Relaxed crystal structures

Zr3Te4 (P63/m), relaxed in r2SCAN:
{"group": "P6_3/m", "cell": {"a": 11.121, "c": 3.996}, "sites": [["Zr", "6h", 0.4908, 0.1277, 0.25], ["Te", "2c", "1/3", "2/3", 0.25], ["Te", "6h", 0.3461, 0.2937, 0.25]]}

Zr16Te31 (P3m1), relaxed in r2SCAN:
{"group": "P3m1", "cell": {"a": 16.106, "c": 6.982}, "sites": [["Zr", "3d", 0.0958, 0.9042, 0.476], ["Zr", "1b", "1/3", "2/3", 0.5114], ["Zr", "3d", 0.5841, 0.4159, 0.5051], ["Zr", "3d", 0.8329, 0.1671, 0.5028], ["Zr", "6e", 0.0825, 0.4214, 0.5105], ["Te", "6e", 0.2456, -0.0023, 0.7519], ["Te", "3d", 0.5008, 0.4992, 0.7655], ["Te", "3d", 0.2502, 0.7498, 0.7598], ["Te", "3d", 0.7505, 0.2495, 0.7583], ["Te", "3d", 0.9191, 0.0809, 0.2642], ["Te", "1c", "2/3", "1/3", 0.2511], ["Te", "3d", 0.4163, 0.5837, 0.253], ["Te", "3d", 0.1731, 0.8269, 0.2382], ["Te", "6e", 0.9171, 0.583, 0.2539]]}

Zr9SnTe17 (P3m1), relaxed in r2SCAN:
{"group": "P3m1", "cell": {"a": 11.975, "c": 6.861}, "sites": [["Sn", "1a", 0, 0, 0.7823], ["Zr", "3d", 0.112, 0.888, 0.4978], ["Zr", "3d", 0.4449, 0.5551, 0.5063], ["Zr", "3d", 0.7781, 0.2219, 0.498], ["Te", "1b", "1/3", "2/3", 0.7631], ["Te", "1c", "2/3", "1/3", 0.7547], ["Te", "6e", 0.3318, 0.0022, 0.761], ["Te", "3d", 0.8907, 0.1093, 0.2392], ["Te", "3d", 0.5547, 0.4453, 0.2422], ["Te", "3d", 0.2227, 0.7773, 0.246]]}

BiZr9Te17 (P3m1), relaxed in r2SCAN:
{"group": "P3m1", "cell": {"a": 12.038, "c": 6.907}, "sites": [["Bi", "1a", 0, 0, 0.7779], ["Zr", "3d", 0.1104, 0.8896, 0.5001], ["Zr", "3d", 0.4446, 0.5554, 0.5011], ["Zr", "3d", 0.7779, 0.2221, 0.499], ["Te", "1b", "1/3", "2/3", 0.7565], ["Te", "1c", "2/3", "1/3", 0.7537], ["Te", "6e", 0.3333, 0.0012, 0.7559], ["Te", "3d", 0.8891, 0.1109, 0.2432], ["Te", "3d", 0.5553, 0.4447, 0.2442], ["Te", "3d", 0.2222, 0.7778, 0.2463]]}

Zr18SnAs9Te17 (P3m1), relaxed in r2SCAN:
{"group": "P3m1", "cell": {"a": 11.722, "c": 10.355}, "sites": [["Sn", "1a", 0, 0, 0.8478], ["Te", "1b", "1/3", "2/3", 0.8248], ["Te", "1c", "2/3", "1/3", 0.8251], ["Te", "6e", 0.3302, 0.0009, 0.8253], ["Zr", "3d", 0.1123, 0.8877, 0.6424], ["Zr", "3d", 0.4444, 0.5556, 0.6483], ["Zr", "3d", 0.7775, 0.2225, 0.6479], ["As", "3d", 0.889, 0.111, 0.4988], ["As", "3d", 0.5552, 0.4448, 0.5], ["As", "3d", 0.2219, 0.7781, 0.5001], ["Zr", "1a", 0, 0, 0.3502], ["Zr", "1b", "1/3", "2/3", 0.3525], ["Zr", "1c", "2/3", "1/3", 0.3528], ["Zr", "6e", 0.3334, 0.0009, 0.3513], ["Te", "3d", 0.1108, 0.8892, 0.1734], ["Te", "3d", 0.4442, 0.5558, 0.175], ["Te", "3d", 0.7774, 0.2226, 0.1742]]}

BiZr8Te15 (Cm), relaxed in r2SCAN:
{"group": "Cm", "cell": {"a": 27.808, "b": 15.973, "c": 6.958, "beta": 89.93}, "sites": [["Bi", "4b", 0.0009, 0.117, 0.7771], ["Te", "4b", 0.0006, 0.372, 0.7577], ["Te", "2a", 0.1238, 0, 0.7532], ["Te", "4b", 0.1242, 0.2489, 0.753], ["Te", "2a", 0.6249, 0, 0.7534], ["Te", "4b", 0.2495, 0.1253, 0.7571], ["Te", "4b", 0.2499, 0.3753, 0.7537], ["Te", "2a", 0.3754, 0, 0.7605], ["Te", "4b", 0.3756, 0.2525, 0.756], ["Te", "2a", 0.8756, 0, 0.7506], ["Zr", "4b", 0.0834, 0.1246, 0.4928], ["Zr", "4b", 0.0833, 0.3744, 0.4996], ["Zr", "2a", 0.2078, 0, 0.5014], ["Zr", "4b", 0.2082, 0.2498, 0.5008], ["Zr", "2a", 0.708, 0, 0.4992], ["Zr", "4b", 0.3335, 0.1253, 0.5072], ["Zr", "4b", 0.3331, 0.3756, 0.4984], ["Zr", "2a", 0.4588, 0, 0.5071], ["Zr", "4b", 0.4586, 0.2517, 0.5003], ["Zr", "2a", 0.9577, 0, 0.4844], ["Te", "4b", 0.9162, 0.1265, 0.2403], ["Te", "4b", 0.9169, 0.3749, 0.252], ["Te", "2a", 0.0418, 0, 0.2365], ["Te", "4b", 0.0413, 0.2499, 0.2437], ["Te", "2a", 0.5409, 0, 0.2484], ["Te", "4b", 0.1674, 0.1245, 0.2443], ["Te", "4b", 0.1665, 0.3746, 0.2453], ["Te", "2a", 0.2925, 0, 0.252], ["Te", "4b", 0.2918, 0.2487, 0.2481], ["Te", "2a", 0.7913, 0, 0.2439]]}

BiZr8Te15 (Pm), relaxed in r2SCAN:
{"group": "Pm", "cell": {"a": 27.783, "b": 4.01, "c": 6.937, "beta": 90.04}, "sites": [["Bi", "1a", 0.0015, 0, 0.774], ["Te", "1b", 0.1232, 0.5, 0.7461], ["Te", "1a", 0.2485, 0, 0.75], ["Te", "1b", 0.3743, 0.5, 0.7539], ["Te", "1a", 0.5, 0, 0.756], ["Te", "1b", 0.6257, 0.5, 0.7574], ["Te", "1a", 0.7514, 0, 0.7578], ["Te", "1b", 0.8772, 0.5, 0.755], ["Zr", "1a", 0.0832, 0, 0.4866], ["Zr", "1b", 0.2072, 0.5, 0.494], ["Zr", "1a", 0.3325, 0, 0.4994], ["Zr", "1b", 0.4581, 0.5, 0.5018], ["Zr", "1a", 0.5837, 0, 0.5032], ["Zr", "1b", 0.7092, 0.5, 0.504], ["Zr", "1a", 0.8344, 0, 0.5026], ["Zr", "1b", 0.9589, 0.5, 0.4913], ["Te", "1a", 0.9171, 0, 0.2419], ["Te", "1b", 0.041, 0.5, 0.2332], ["Te", "1a", 0.1667, 0, 0.2365], ["Te", "1b", 0.2915, 0.5, 0.2435], ["Te", "1a", 0.4166, 0, 0.247], ["Te", "1b", 0.542, 0.5, 0.2489], ["Te", "1a", 0.6675, 0, 0.2498], ["Te", "1b", 0.7926, 0.5, 0.2487]]}

BiZr8Te15 (C2/m), relaxed in r2SCAN:
{"group": "C2/m", "cell": {"a": 27.777, "b": 16.063, "c": 6.903, "beta": 90.24}, "sites": [["Zr", "4g", 0, 0.1265, 0], ["Zr", "4g", 0, 0.3748, 0], ["Zr", "4i", 0.1241, 0, -0.0028], ["Zr", "4i", 0.6251, 0, 0.0045], ["Zr", "8j", 0.125, 0.2499, 0.0017], ["Zr", "8j", 0.2495, 0.1249, -0.0027], ["Bi", "4i", 0.9607, 0, 0.2797], ["Te", "8j", 0.9581, 0.25, 0.2556], ["Te", "4i", 0.458, 0, 0.254], ["Te", "8j", 0.0833, 0.1234, 0.2565], ["Te", "8j", 0.0833, 0.3746, 0.2574], ["Te", "4i", 0.2082, 0, 0.2515], ["Te", "8j", 0.2088, 0.2491, 0.2562], ["Te", "4i", 0.709, 0, 0.2587], ["Te", "8j", 0.3334, 0.1246, 0.2518], ["Te", "8j", 0.3345, 0.3742, 0.2574]]}

BiZr8Te15 (C2/m), relaxed in r2SCAN:
{"group": "C2/m", "cell": {"a": 21.002, "b": 20.222, "c": 7.205, "beta": 89.63}, "sites": [["Zr", "2a", 0, 0, 0], ["Zr", "4g", 0, 0.1969, 0], ["Zr", "4g", 0, 0.3908, 0], ["Zr", "8j", 0.1672, 0.1027, -0.0002], ["Zr", "8j", 0.1702, 0.2962, 0.0019], ["Zr", "4i", 0.6768, 0, 0.0005], ["Zr", "2c", 0, 0, 0.5], ["Bi", "4h", 0, 0.3971, 0.5], ["Te", "4i", 0.1114, 0, 0.2517], ["Te", "8j", 0.1105, 0.1987, 0.2445], ["Te", "8j", 0.1159, 0.3991, 0.2382], ["Te", "8j", 0.2758, 0.1012, 0.245], ["Te", "8j", 0.2775, 0.3005, 0.2521], ["Te", "4i", 0.7817, 0, 0.2475], ["Te", "4i", 0.4397, 0, 0.219], ["Te", "8j", 0.4403, 0.2072, 0.246], ["Te", "8j", 0.4433, 0.4, 0.2563]]}
